Relaxed structures: amorphous In72Si18Ga10 oxide

A learned potential made each cell by melting and quenching, and DFT then relaxed it at 0 K.

A cell of the glass, with its volume free (Ga4In28O62Si7), relaxed in r2SCAN+rVV10:
101
Lattice="10.9352 0 0 0 10.9352 0 0 0 10.9352" pbc="T T T"
Ga 1.237 3.499 0.099
In 7.228 4.007 0.066
In 4.091 2.49 0.321
O 10.224 3.281 0.256
O 7.365 8.568 0.389
O 6.797 0.61 0.543
O 4.432 9.205 0.587
In 3.043 5.953 0.739
O 7.37 6.014 0.666
O 1.793 9.94 0.762
In 8.511 10.393 1.008
O 1.9 1.923 1.109
In 0.328 8.352 1.059
In 5.63 7.514 1.261
O 1.454 4.817 1.378
O 10.01 0.973 1.536
Si 9.625 2.547 1.587
O 8.031 2.878 1.659
O 5.392 3.232 1.754
Ga 3.354 9.969 1.961
O 9.79 9.211 2.177
O 4.44 5.954 2.344
In 6.385 1.427 2.42
O 4.429 0.48 2.543
O 0.911 7.181 2.632
O 10.493 3.155 2.816
In 0.169 5.214 2.849
O 3.408 8.343 2.865
In 0.817 1.322 2.996
O 7.603 10.761 3.096
O 6.437 7.986 3.16
O 2.032 10.542 3.461
In 5.004 4.236 3.563
O 9.588 5.869 4.02
In 1.691 8.465 4.063
Ga 6.667 9.656 4.237
In 9.633 9.833 4.159
O 10.175 0.847 4.348
O 2.288 2.222 4.267
In 7.775 6.683 4.345
In 4.654 7.314 4.255
O 5.641 2.195 4.445
In 3.711 0.557 4.53
O 1.009 4.592 4.675
O 6.021 5.679 4.663
O 4.929 9.491 4.888
O 3.615 4.359 5.036
O 8.119 8.681 5.049
Si 2.214 3.599 5.166
O 0.134 8.819 5.336
O 2.885 7.283 5.415
O 7.967 2.736 5.625
O 6.787 0.22 5.742
Si 6.615 1.829 5.742
In 10.487 5.506 5.925
In 9.887 1.769 6.152
O 8.485 6.099 6.409
O 3.795 0.382 6.588
O 1.832 3.192 6.703
O 0.59 0.647 6.801
O 6.188 7.947 6.895
O 9.999 3.741 7.003
Si 2.46 7.031 6.956
In 5.389 9.95 7.003
O 1.176 6.02 7.137
O 6.09 2.279 7.23
In 7.863 4.289 7.248
In 8.262 8.07 7.276
O 9.066 10.06 7.318
In 0.318 9.604 7.372
O 2.128 8.415 7.694
In 2.32 1.278 7.754
O 3.553 6.198 7.841
O 5.891 4.728 7.977
O 10.235 7.831 7.961
O 8.94 1.522 8.158
O 3.813 2.867 8.257
Si 5.372 3.215 8.35
In 2.447 4.429 8.331
In 5.468 6.873 8.57
O 6.868 10.674 8.589
Si 8.499 10.93 8.598
O 4.7 9.089 8.83
In 10.126 3.009 9.069
O 1.616 10.471 9.07
O 7.589 7.096 9.152
O 8.403 4.189 9.286
In 0.075 6.577 9.289
O 0.648 4.644 9.431
O 1.158 2.126 9.51
In 2.872 8.899 9.763
O 5.795 2.926 9.912
O 9.214 10.474 9.966
O 3.726 0.725 10.289
In 5.577 10.462 10.261
O 3.05 4.136 10.477
O 4.661 6.656 10.508
Ga 1.766 0.61 10.622
O 1.65 7.346 10.555
Si 8.079 7.221 10.703
O 9.718 7.206 10.871

A cell of the glass, with its volume free (Ga4In28O62Si7), relaxed in r2SCAN+rVV10:
101
Lattice="11.0777 0 0 0 11.0777 0 0 0 11.0777" pbc="T T T"
In 0.119 10.24 0.063
In 1.102 2.516 0.438
O 7.552 2.558 0.414
O 9.449 5.324 0.443
Ga 3.353 4.93 0.61
O 9.512 0.238 0.947
O 4.709 1.07 0.921
O 1.482 0.477 0.981
O 1.723 4.384 1.155
O 3.443 6.648 1.346
In 9.162 3.427 1.4
In 2.228 8.197 1.445
In 10.165 6.899 1.503
O 7.101 0.156 1.623
O 6.155 7.883 1.607
O 4.785 4.429 1.822
O 10.899 2.637 2.135
Si 5.639 0.651 2.175
O 0.352 8.414 2.196
Si 8.635 0.172 2.319
O 2.981 9.857 2.345
In 5.048 6.397 2.646
O 7.977 4.261 2.99
In 1.719 0.423 3.068
O 5.745 1.933 3.144
O 2.42 2.297 3.087
O 10.681 5.518 3.088
O 8.674 9.851 3.117
O 5.283 10.427 3.112
O 8.905 7.353 3.215
O 8.655 1.433 3.338
In 0.969 3.96 3.31
In 7.086 8.487 3.374
In 4.102 3.319 3.462
Si 3.92 9.715 3.676
Ga 8.963 5.581 3.807
O 11.013 10.932 3.775
In 10.376 8.93 4.041
O 4.098 8.162 4.051
In 7.255 2.833 4.307
O 2.729 4.796 4.285
O 6.272 6.643 4.269
O 3.081 10.643 4.723
In 10.121 1.27 5.021
O 11.029 3.127 5.031
O 5.32 3.547 5.146
O 6.603 9.363 5.208
O 8.728 5.265 5.582
O 0.57 8.527 5.572
In 5.09 7.465 5.908
O 8.4 2.402 5.984
O 9.083 10.675 6.008
Ga 2.569 4.928 6.132
O 8.716 8.202 6.067
Si 7.826 9.613 6.258
In 2.133 9.86 6.443
O 0.708 0.447 6.563
O 5.394 1.372 6.613
Si 4.776 2.891 6.561
In 10.245 4.202 6.628
O 3.146 3.096 6.746
O 0.886 5.456 6.692
Ga 8.132 6.584 6.741
O 3.83 6.007 6.914
O 4.146 8.982 7.045
In 0.056 7.354 7.229
O 6.454 6.686 7.346
O 7.129 10.091 7.637
In 7.262 2.183 7.718
O 5.66 3.647 7.7
In 10.302 10.703 7.815
O 9.564 6.105 7.925
In 5.18 10.763 7.933
O 0.059 2.786 8.019
In 1.829 1.631 8.094
O 1.442 8.596 8.055
O 3.085 11.062 8.15
O 8.809 3.614 8.497
O 9.664 8.878 8.512
In 5.114 5.498 8.623
O 8.987 1.154 8.779
In 3.238 8.525 9.01
Si 9.922 2.51 9.066
O 0.305 0.307 9.429
O 6.181 1.383 9.368
In 8.5 5.365 9.707
O 4.549 7.154 9.778
O 7.834 7.35 9.885
Si 8.846 8.613 9.882
O 4.748 9.892 9.941
O 2.525 1.999 10.045
O 6.577 4.865 10.016
O 4.01 4.274 10.131
O 7.751 9.728 10.366
In 7.785 0.685 10.598
O 10.3 2.818 10.576
In 3.227 0.143 10.735
In 5.677 3.115 10.728
In 6.034 8.322 10.669
O 2.088 9.244 10.744
O 10.017 8.431 11.023

A cell of the glass, with its volume free (Ga4In28O62Si7), relaxed in r2SCAN+rVV10:
101
Lattice="10.976 0 0 0 10.976 0 0 0 10.976" pbc="T T T"
O 7.693 8.016 0.273
In 5.437 4.158 0.446
O 10.428 9.532 0.391
O 1.642 2.044 0.604
In 2.793 7.027 0.65
O 9.905 2.131 0.704
O 6.692 2.619 0.79
O 6.357 5.938 0.898
O 7.739 0.183 0.954
O 9.368 5.067 0.953
O 0.833 7.56 1.217
O 3.807 5.369 1.337
In 2.379 3.833 1.358
In 5.483 1.154 1.674
O 2.217 10.048 1.683
O 4.189 2.902 1.816
In 8.215 6.603 1.792
O 3.863 8.017 2.188
In 9.678 3.594 2.495
In 0.23 9.21 2.547
Ga 8.608 0.509 2.564
O 0.783 4.226 2.585
Si 3.456 9.53 2.627
In 5.115 6.344 2.804
O 4.764 10.435 2.781
O 10.402 0.083 2.887
O 9.804 7.784 3.228
O 8.402 2.174 3.326
O 6.974 7.242 3.424
O 5.777 1.744 3.679
O 6.188 4.731 3.673
O 8.953 5.147 3.795
O 7.649 10.42 3.756
In 4.598 3.394 3.942
O 3.534 5.395 4.015
O 2.634 9.459 4.059
Ga 1.235 3.63 4.281
In 8.202 8.604 4.447
O 2.672 2.535 4.528
O 10.631 2.661 4.524
In 5.913 0.094 4.8
In 10.39 6.324 4.784
In 10.972 0.637 4.851
Ga 7.328 5.562 4.915
O 0.178 9.51 4.996
In 8.451 2.339 5.479
O 0.891 4.997 5.482
Si 3.259 9.565 5.549
O 4.329 8.351 5.633
O 3.988 0.002 5.818
O 8.557 6.965 5.78
In 3.75 5.596 5.996
O 5.87 6.452 5.998
O 6.711 9.222 5.986
O 9.234 0.38 6.129
O 4.574 3.6 6.188
O 7.574 4.168 6.269
O 6.712 1.317 6.45
O 0.09 7.394 6.528
Si 5.709 7.995 6.483
Si 0.509 8.952 6.494
O 1.133 1.167 6.589
In 3.075 1.954 6.594
O 2.164 9.149 6.685
O 9.637 2.781 7.285
In 0.38 3.87 7.256
O 2.911 6.472 7.621
In 7.596 10.685 7.564
In 5.881 3.051 7.706
O 2.319 3.637 7.725
O 10.786 9.621 7.759
In 10.521 0.749 7.922
In 9.299 7.348 7.905
Ga 8.437 4.406 7.974
O 5.425 8.148 8.057
O 10.107 5.303 8.156
O 4.386 1.658 8.298
O 8.12 8.911 8.544
In 3.328 8.304 8.562
O 7.715 6.052 8.663
O 7.498 3.184 8.991
O 3.508 10.326 8.978
In 3.12 5.005 9.087
O 8.869 0.481 9.203
O 6.256 10.97 9.225
Si 4.718 0.412 9.307
O 5.005 4.317 9.37
O 0.058 3.287 9.663
O 0.573 0.731 9.807
O 10.469 7.311 9.84
In 6.356 7.024 9.9
O 4.168 7.097 10.082
O 1.776 8.739 10.12
In 10.598 5.247 10.298
In 8.082 1.887 10.51
In 8.465 9.735 10.484
Si 0.262 2.075 10.716
O 1.745 5.275 10.652
In 2.278 10.913 10.739
Si 0.334 8.307 10.778
O 4.306 0.699 10.891

A cell of the glass, with its volume free (Ga4In28O62Si7), relaxed in r2SCAN+rVV10:
101
Lattice="11.0317 0 0 0 11.0317 0 0 0 11.0317" pbc="T T T"
O 3.819 7.313 0.015
O 8.15 9.906 0.056
O 9.054 4.112 0.48
O 5.183 4.931 0.538
O 7.247 6.76 0.548
In 1.733 1.822 0.678
O 8.565 1.507 0.842
In 0.859 9.912 0.911
In 0.039 4.743 1.004
In 4.996 2.949 1.195
In 8.864 8.08 1.158
O 5.711 10.581 1.266
O 3.109 9.881 1.413
Si 8.41 2.987 1.496
O 3.748 1.379 1.775
In 3.152 7.767 1.846
In 7.914 10.755 1.943
O 6.903 3.358 1.951
O 9.997 9.746 2.028
Si 4.248 10.881 1.964
O 10.202 6.354 2.095
In 6.172 5.73 2.157
O 1.317 3.493 2.295
O 0.939 0.719 2.355
O 1.235 8.426 2.443
O 2.147 5.86 2.739
O 9.378 3.159 2.82
O 4.891 7.268 2.803
O 4.002 3.925 2.906
O 7.672 8.654 2.917
Ga 0.562 6.834 3.181
Si 2.502 4.329 3.259
O 4.615 10.621 3.547
In 0.076 2.213 3.635
O 7.254 0.634 3.652
O 7.408 5.748 3.766
In 0.198 9.951 3.774
In 5.63 8.777 3.936
In 8.578 4.137 4.596
In 8.437 7.393 4.62
O 10.302 0.574 4.663
In 5.473 1.231 4.676
O 1.944 4.059 4.79
O 0.879 7.176 4.903
O 6.653 3.005 5.093
O 9.772 5.786 5.053
O 9.735 9.03 5.134
In 8.322 10.656 5.094
O 1.662 9.935 5.153
O 3.506 1.545 5.291
O 10.397 3.207 5.41
O 4.201 8.592 5.471
O 6.98 9.054 5.506
Ga 2.65 0.113 6.081
In 0.526 5.44 6.13
In 2.268 8.163 6.123
O 4.677 4.314 6.304
O 8.442 1.067 6.51
Si 6.216 3.797 6.455
O 7.303 5.053 6.462
O 5.753 0.291 6.605
In 2.74 3.066 6.587
In 10.443 1.495 6.725
O 2.577 6.178 6.694
O 5.737 7.041 6.986
O 8.43 7.372 6.986
O 1.467 1.211 7.078
In 5.317 9.283 7.07
Ga 4.256 5.89 7.203
In 9.964 8.751 7.222
Si 7.198 6.425 7.353
O 0.483 7.467 7.548
O 2.99 9.901 7.487
Ga 6.988 1.289 7.588
O 1.061 3.974 7.73
O 6.538 3.013 7.804
O 10.432 10.539 8.116
O 3.828 2.474 8.197
O 10.106 2.346 8.663
O 7.117 6.057 8.917
In 1.496 10.683 8.862
Si 0.02 3.64 9.004
O 4.384 5.749 8.985
O 7.587 0.469 9.066
O 10.273 5.078 9.1
O 5.707 9.003 9.113
In 0.558 7.141 9.59
Si 3.866 1.987 9.687
In 9.406 0.562 9.969
O 2.823 0.777 10.046
In 5.634 7.113 10.108
O 1.293 8.997 10.128
In 8.597 5.671 10.221
O 5.318 1.614 10.343
In 6.208 10.624 10.291
O 9.704 7.434 10.392
O 0.631 3.327 10.513
In 3.309 5.268 10.639
O 0.308 0.472 10.657
O 3.285 3.147 10.78
O 1.402 5.944 11.024

A cell of the glass, with its volume free (Ga4In28O62Si7), relaxed in r2SCAN+rVV10:
101
Lattice="10.9683 0 0 0 10.9683 0 0 0 10.9683" pbc="T T T"
Si 4.142 8.829 0.023
In 7.517 2.535 0.082
Si 2.8 3.13 0.129
O 9.574 2.408 0.22
O 1.354 3.885 0.176
O 0.775 0.321 0.356
In 5.186 5.628 0.388
Ga 6.697 10.533 0.449
O 7.012 6.664 0.574
In 1.37 6.289 0.662
O 3.522 10.121 0.754
O 6.044 1.223 0.926
O 0.971 8.28 0.898
O 4.186 7.48 0.959
In 8.836 5.613 1.069
In 9.909 8.74 1.302
O 7.848 9.489 1.429
O 7.41 4.059 1.538
In 10.321 1.204 1.703
O 3.149 2.805 1.69
O 10.803 5.396 1.883
Ga 7.133 7.853 1.999
In 1.846 9.704 2.003
In 4.288 1.117 2.155
O 2.489 5.874 2.341
O 5.034 5.285 2.379
O 8.897 7.261 2.592
O 10.665 10.215 2.616
O 8.607 1.616 2.886
Ga 4.138 6.89 2.884
In 1.81 4.047 2.982
O 5.364 10.637 3.142
O 2.551 0.273 3.172
O 0.35 2.427 3.158
In 6.366 4.018 3.318
O 5.911 7.848 3.349
O 3.036 8.393 3.408
Ga 10.476 6.169 3.556
O 5.267 2.343 3.909
In 6.957 0.814 3.953
O 0.232 7.786 4.112
O 9.232 4.886 4.168
In 9.535 2.811 4.379
O 8.104 10.147 4.522
In 9.986 9.382 4.588
In 3.815 10.016 4.589
In 1.443 1.23 4.687
O 2.507 3.15 4.733
O 0.915 5.337 4.683
O 6.558 5.512 4.81
O 3.968 6.154 4.751
In 2.062 7.149 5.027
In 6.86 8.581 5.091
O 7.633 2.519 5.237
O 0.211 10.705 5.648
Si 5.242 5.897 5.719
O 8.744 7.847 5.73
O 5.679 10.24 5.68
O 3.153 0.652 5.831
In 8.407 5.863 5.781
In 4.14 2.514 5.905
O 10.946 2.439 5.992
O 2.776 8.775 6.047
In 1.315 4.057 6.354
O 5.682 7.285 6.5
O 5.083 4.566 6.677
O 2.37 6.045 7.131
O 5.602 1.495 7.166
Si 5.654 10.844 7.183
In 7.28 2.816 7.289
O 8.278 4.631 7.326
In 10.806 0.76 7.39
O 2.853 3.233 7.516
O 7.083 10.318 7.833
O 8.763 1.415 7.885
In 2.585 9.246 7.974
O 4.624 9.967 8.038
O 0.217 4.932 8.079
O 0.531 7.695 8.074
Si 1.212 6.23 8.295
In 3.821 4.792 8.454
O 7.678 7.422 8.486
O 9.625 10.099 8.516
In 5.689 8.125 8.591
Si 8.3 0.061 8.654
O 1.489 10.748 8.727
In 9.596 8.05 8.84
O 0.403 1.895 9.064
In 7.415 5.417 9.06
O 5.34 6.077 9.24
O 6.739 3.393 9.294
O 3.536 8.297 9.57
O 2.014 6.037 9.68
In 10.65 3.65 9.838
Si 1.388 0.874 9.931
O 9.072 4.872 10.139
O 7.833 0.361 10.16
O 2.743 1.733 10.26
O 3.97 4.085 10.48
O 5.708 9.207 10.567
O 9.719 7.384 10.754

A cell of the glass, with its volume free (Ga4In28O62Si7), relaxed in r2SCAN+rVV10:
101
Lattice="10.8608 0 0 0 10.8608 0 0 0 10.8608" pbc="T T T"
O 0.155 6.566 0.144
In 2.336 6.817 0.194
In 6.969 10.794 0.333
O 3.963 2.145 0.446
Ga 4.45 8.89 0.426
O 7.584 3.182 0.538
O 0.701 10.806 0.54
In 9.64 2.353 0.851
O 6.265 8.861 0.937
O 9.688 4.516 1.033
O 3.403 10.283 1.149
O 8.796 0.545 1.219
In 2.133 1.242 1.332
O 2.909 4.97 1.263
O 9.111 8.572 1.265
O 6.478 6.074 1.428
O 3.525 7.654 1.769
O 5.863 0.809 2.074
Ga 4.905 2.421 2.066
O 0.462 2.459 2.054
In 10.388 7.1 2.136
In 7.676 4.517 2.269
In 10.305 10.343 2.337
In 4.577 5.842 2.51
In 7.235 7.878 2.472
O 5.678 3.912 2.731
O 0.629 8.657 2.782
O 3.228 2.426 2.889
In 1.65 4.051 2.891
In 2.678 9.291 2.904
O 8.624 6.388 3.065
O 1.557 0.191 3.183
O 0.581 5.799 3.408
O 7.194 9.743 3.464
Si 5.958 10.829 3.488
O 5.732 7.108 3.733
O 8.876 3.8 3.839
O 4.567 10.138 3.97
O 9.551 0.381 4.118
O 3.313 5.209 4.118
In 2.383 1.482 4.523
O 6.466 1.002 4.629
In 9.964 2.281 4.72
O 1.015 3.064 4.732
In 9.579 5.577 4.774
O 2.855 8.33 4.778
In 1.826 6.615 5.01
In 4.907 8.215 5.225
In 8.1 10.328 5.346
O 9.355 7.735 5.489
Ga 4.269 4.707 5.695
O 3.793 2.842 5.829
O 0.283 5.739 6.073
O 6.748 8.789 6.164
O 1.942 0.776 6.398
In 5.649 1.615 6.425
O 5.409 6.081 6.351
O 6.45 3.454 6.473
O 8.453 5.102 6.588
O 9.062 2.488 6.677
O 2.92 5.625 6.724
O 9.723 10.019 6.696
O 0.951 8.332 6.838
Si 10.179 8.43 6.767
In 7.559 6.945 6.857
Si 7.938 3.619 7.086
O 7.304 0.396 7.173
Ga 2.604 2.296 7.243
In 2.468 9.798 7.202
O 4.113 8.555 7.265
O 4.495 0.273 7.445
O 1.011 3.143 7.785
In 1.118 5.346 7.806
O 9.411 7.654 8.01
In 4.225 6.68 8.12
In 6.077 9.623 8.07
In 9.108 0.439 8.296
O 6.424 7.404 8.541
O 3.735 2.738 8.584
O 7.781 3.606 8.735
O 2.158 0.071 9.088
O 10.583 9.871 9.239
Si 0.355 2.984 9.272
O 10.535 4.553 9.343
O 2.516 5.606 9.305
In 4.179 0.917 9.53
O 10.007 1.942 9.532
O 7.875 9.946 9.454
O 6.307 1.626 9.816
O 5.126 10.023 9.902
Si 6.783 3.177 9.968
O 5.604 4.349 10.016
In 9.219 8.419 9.994
Si 1.141 10.027 10.035
O 1.856 8.594 10.148
O 8.575 6.302 10.218
O 4.385 7.201 10.217
In 3.388 3.917 10.297
In 6.394 6.381 10.313
O 1.467 2.846 10.409
Si 9.891 5.436 10.593
